Relaxed structures: R-3m KErTe2(11-20) on P63/mmc MoTe2(0001)

2 cells of KErTe2(11-20) on 11 of MoTe2(0001), with [2-201] along [5-4-10]; the film is strained by +0.9% and −4.5% in the plane and +1.4% along its normal. The learned potential PET-MAD placed the film on the substrate, for up to three pairs of terminations. DFT then relaxed up to 6 Å on each side of the interface, with the rest of the substrate held and the rest of the film rigid, and the same atoms of each slab alone.

The interface (18 Er, 18 K, 44 Mo and 124 Te atoms), relaxed in r2SCAN+rVV10:
204
Lattice="-1.7729 9.2123 0 -12.4104 -3.0708 0 0 0 60.48" pbc="T T F"
Te -10.642 -2.047 6.968
Te -12.415 1.024 6.968
Te -8.87 1.024 6.968
Te -5.324 1.024 6.968
Te -1.778 1.024 6.968
Te -10.642 4.094 6.968
Te -7.097 4.094 6.968
Te -3.551 4.094 6.968
Te -8.87 7.165 6.968
Te -5.324 7.165 6.968
Te -1.778 7.165 6.968
Mo -12.417 -1.023 8.758
Mo -8.872 -1.023 8.758
Mo -5.326 -1.023 8.758
Mo -10.644 2.048 8.758
Mo -7.099 2.048 8.758
Mo -3.553 2.048 8.758
Mo -12.417 5.119 8.758
Mo -8.872 5.119 8.758
Mo -5.326 5.119 8.758
Mo -1.78 5.119 8.758
Mo -3.553 8.19 8.758
Te -10.643 -2.047 10.552
Te -12.416 1.024 10.552
Te -8.87 1.023 10.552
Te -5.325 1.024 10.552
Te -1.779 1.024 10.552
Te -10.643 4.094 10.552
Te -7.098 4.094 10.552
Te -3.552 4.094 10.552
Te -8.87 7.165 10.552
Te -5.325 7.165 10.552
Te -1.779 7.165 10.552
Te -12.41 -1.024 14.029
Te -8.865 -1.024 14.029
Te -5.319 -1.024 14.029
Te -10.637 2.047 14.029
Te -7.092 2.047 14.029
Te -3.546 2.047 14.029
Te -12.41 5.118 14.029
Te -8.865 5.118 14.029
Te -5.319 5.118 14.029
Te -1.773 5.118 14.029
Te -3.546 8.189 14.029
Mo -10.637 -2.047 15.825
Mo -12.41 1.024 15.825
Mo -8.865 1.024 15.825
Mo -5.319 1.024 15.825
Mo -1.773 1.024 15.825
Mo -10.637 4.094 15.825
Mo -7.092 4.094 15.825
Mo -3.546 4.094 15.825
Mo -8.865 7.165 15.825
Mo -5.319 7.165 15.825
Mo -1.773 7.165 15.825
Te -12.41 -1.024 17.62
Te -8.865 -1.024 17.62
Te -5.319 -1.024 17.62
Te -10.637 2.047 17.62
Te -7.092 2.047 17.62
Te -3.546 2.047 17.62
Te -12.41 5.118 17.62
Te -8.865 5.118 17.62
Te -5.319 5.118 17.62
Te -1.773 5.118 17.62
Te -3.546 8.189 17.62
Te -10.637 -2.047 21.149
Te -12.41 1.024 21.149
Te -8.865 1.024 21.149
Te -5.319 1.024 21.149
Te -1.773 1.024 21.149
Te -10.637 4.094 21.149
Te -7.092 4.094 21.149
Te -3.546 4.094 21.149
Te -8.865 7.165 21.149
Te -5.319 7.165 21.149
Te -1.773 7.165 21.149
Mo -12.41 -1.024 22.944
Mo -8.865 -1.024 22.944
Mo -5.319 -1.024 22.944
Mo -10.637 2.047 22.944
Mo -7.092 2.047 22.944
Mo -3.546 2.047 22.944
Mo -12.41 5.118 22.944
Mo -8.865 5.118 22.944
Mo -5.319 5.118 22.944
Mo -1.773 5.118 22.944
Mo -3.546 8.189 22.944
Te -10.637 -2.047 24.74
Te -12.41 1.024 24.74
Te -8.865 1.024 24.74
Te -5.319 1.024 24.74
Te -1.773 1.024 24.74
Te -10.637 4.094 24.74
Te -7.092 4.094 24.74
Te -3.546 4.094 24.74
Te -8.865 7.165 24.74
Te -5.319 7.165 24.74
Te -1.773 7.165 24.74
Te -12.413 -1.026 28.226
Te -8.855 -1.044 28.214
Te -5.315 -1.042 28.212
Te -10.636 2.043 28.207
Te -7.078 2.044 28.194
Te -3.516 2.059 28.228
Te -12.402 5.129 28.215
Te -8.841 5.119 28.208
Te -5.297 5.105 28.222
Te -1.775 5.131 28.226
Te -3.538 8.204 28.235
Mo -10.636 -2.042 30.016
Mo -12.418 1.023 30.007
Mo -8.85 1.007 29.983
Mo -5.301 1.019 29.98
Mo -1.764 1.037 30.045
Mo -10.615 4.105 29.989
Mo -7.078 4.084 30.007
Mo -3.534 4.098 30.036
Mo -8.861 7.149 30.025
Mo -5.316 7.151 30.003
Mo -1.755 7.182 30.017
Te -12.394 -1.006 31.829
Te -8.864 -1.022 31.811
Te -5.311 -1.015 31.788
Te -7.077 2.019 31.756
Te -3.566 2.043 31.831
Te -10.62 2.051 31.758
Te -12.367 5.125 31.811
Te -8.846 5.093 31.808
Te -5.315 5.111 31.829
Te -1.756 5.145 31.803
Te -3.55 8.179 31.796
K -5.365 7.841 34.998
K -10.701 1.707 35.197
Te -1.654 3.723 35.24
Te -2.009 8.96 35.231
Te -7.369 2.853 35.279
Te -8.747 6.857 35.26
Er -4.504 3.272 35.679
Er -11.58 6.345 35.696
Er -0.961 1.723 37.404
Er -8.042 4.854 37.42
K -1.835 6.346 37.448
K -7.169 0.227 37.474
Te -10.375 -0.748 37.61
Te -3.956 1.135 37.573
Te -11.035 4.224 37.603
Te -5.04 5.412 37.581
Te -1.499 3.748 39.745
K -10.707 1.741 39.847
Te -7.506 2.812 39.752
Er -4.501 3.276 39.807
Er -11.596 6.346 39.822
Te -8.594 6.84 39.766
K -5.389 7.883 39.835
Te -2.189 8.934 39.752
Te -10.347 -0.841 41.997
K -7.162 0.206 41.997
Te -3.978 1.254 41.997
Er -0.957 1.741 41.998
Te -11.069 4.325 41.997
Er -8.048 4.811 41.998
Te -5.028 5.301 41.997
K -1.844 6.348 41.997
K -10.708 1.742 44.242
Te -7.523 2.79 44.242
Er -4.503 3.276 44.243
Te -1.482 3.765 44.242
Er -11.594 6.347 44.243
Te -8.574 6.836 44.242
K -5.39 7.883 44.242
Te -2.205 8.931 44.242
Te -10.347 -0.841 46.486
K -7.162 0.206 46.486
Te -3.978 1.254 46.486
Er -0.957 1.741 46.487
Te -11.069 4.325 46.486
Er -8.048 4.811 46.487
Te -5.028 5.301 46.486
K -1.844 6.348 46.486
K -10.708 1.742 48.731
Te -7.523 2.79 48.731
Er -4.503 3.276 48.732
Te -1.482 3.765 48.731
Er -11.594 6.347 48.732
Te -8.574 6.836 48.731
K -5.39 7.883 48.731
Te -2.205 8.931 48.731
Te -10.38 -0.687 50.939
Te -3.943 1.103 50.938
Te -11.034 4.173 50.938
Te -5.061 5.455 50.939
K -7.16 0.206 51.082
K -1.841 6.348 51.082
Er -0.955 1.741 51.167
Er -8.047 4.811 51.167
Er -4.5 3.278 52.813
Er -11.592 6.348 52.813
Te -7.332 2.804 53.39
Te -1.668 3.751 53.39
Te -8.76 6.822 53.39
Te -2.013 8.945 53.39
K -10.705 1.74 53.494
K -5.387 7.881 53.494

The strained slab of R-3m KErTe2(11-20) alone (18 Er, 18 K and 36 Te atoms), relaxed in r2SCAN+rVV10:
72
Lattice="-1.7729 9.2123 0 -12.4104 -3.0708 0 0 0 32" pbc="T T F"
K -10.708 1.738 6.754
K -5.386 7.882 6.753
Te -7.288 2.835 6.902
Te -1.716 3.712 6.9
Te -8.806 6.783 6.9
Te -1.968 8.978 6.9
Er -4.502 3.274 7.566
Er -11.592 6.345 7.565
Er -0.955 1.739 9.1
Er -8.047 4.809 9.1
K -7.159 0.202 9.159
K -1.841 6.344 9.157
Te -10.386 -0.694 9.389
Te -3.934 1.102 9.39
Te -11.026 4.173 9.39
Te -5.068 5.448 9.389
Te -7.501 2.806 11.491
Te -1.499 3.744 11.491
Te -8.591 6.814 11.491
Te -2.183 8.947 11.491
K -10.706 1.74 11.643
Er -4.5 3.276 11.591
Er -11.593 6.346 11.591
K -5.388 7.881 11.644
Te -10.344 -0.842 13.764
K -7.16 0.205 13.764
Te -3.975 1.253 13.764
Er -0.954 1.739 13.765
Te -11.067 4.324 13.764
Er -8.046 4.81 13.765
Te -5.026 5.299 13.764
K -1.841 6.346 13.764
K -10.706 1.74 16.008
Te -7.521 2.788 16.008
Er -4.5 3.275 16.009
Te -1.48 3.764 16.008
Er -11.592 6.345 16.009
Te -8.571 6.835 16.008
K -5.387 7.882 16.008
Te -2.202 8.93 16.008
Te -10.344 -0.842 18.253
K -7.16 0.205 18.253
Te -3.975 1.253 18.253
Er -0.954 1.739 18.254
Te -11.067 4.324 18.253
Er -8.046 4.81 18.254
Te -5.026 5.299 18.253
K -1.841 6.346 18.253
K -10.706 1.74 20.497
Te -7.521 2.788 20.497
Er -4.5 3.275 20.499
Te -1.48 3.764 20.498
Er -11.592 6.345 20.499
Te -8.571 6.835 20.498
K -5.387 7.882 20.497
Te -2.202 8.93 20.497
Te -10.377 -0.689 22.705
Te -3.94 1.101 22.704
Te -11.032 4.172 22.704
Te -5.058 5.453 22.705
K -7.158 0.204 22.848
K -1.839 6.346 22.848
Er -0.953 1.739 22.934
Er -8.044 4.81 22.934
Er -4.498 3.276 24.58
Er -11.589 6.347 24.58
Te -7.33 2.802 25.157
Te -1.666 3.75 25.157
Te -8.757 6.821 25.157
Te -2.011 8.944 25.157
K -10.703 1.738 25.261
K -5.384 7.88 25.261
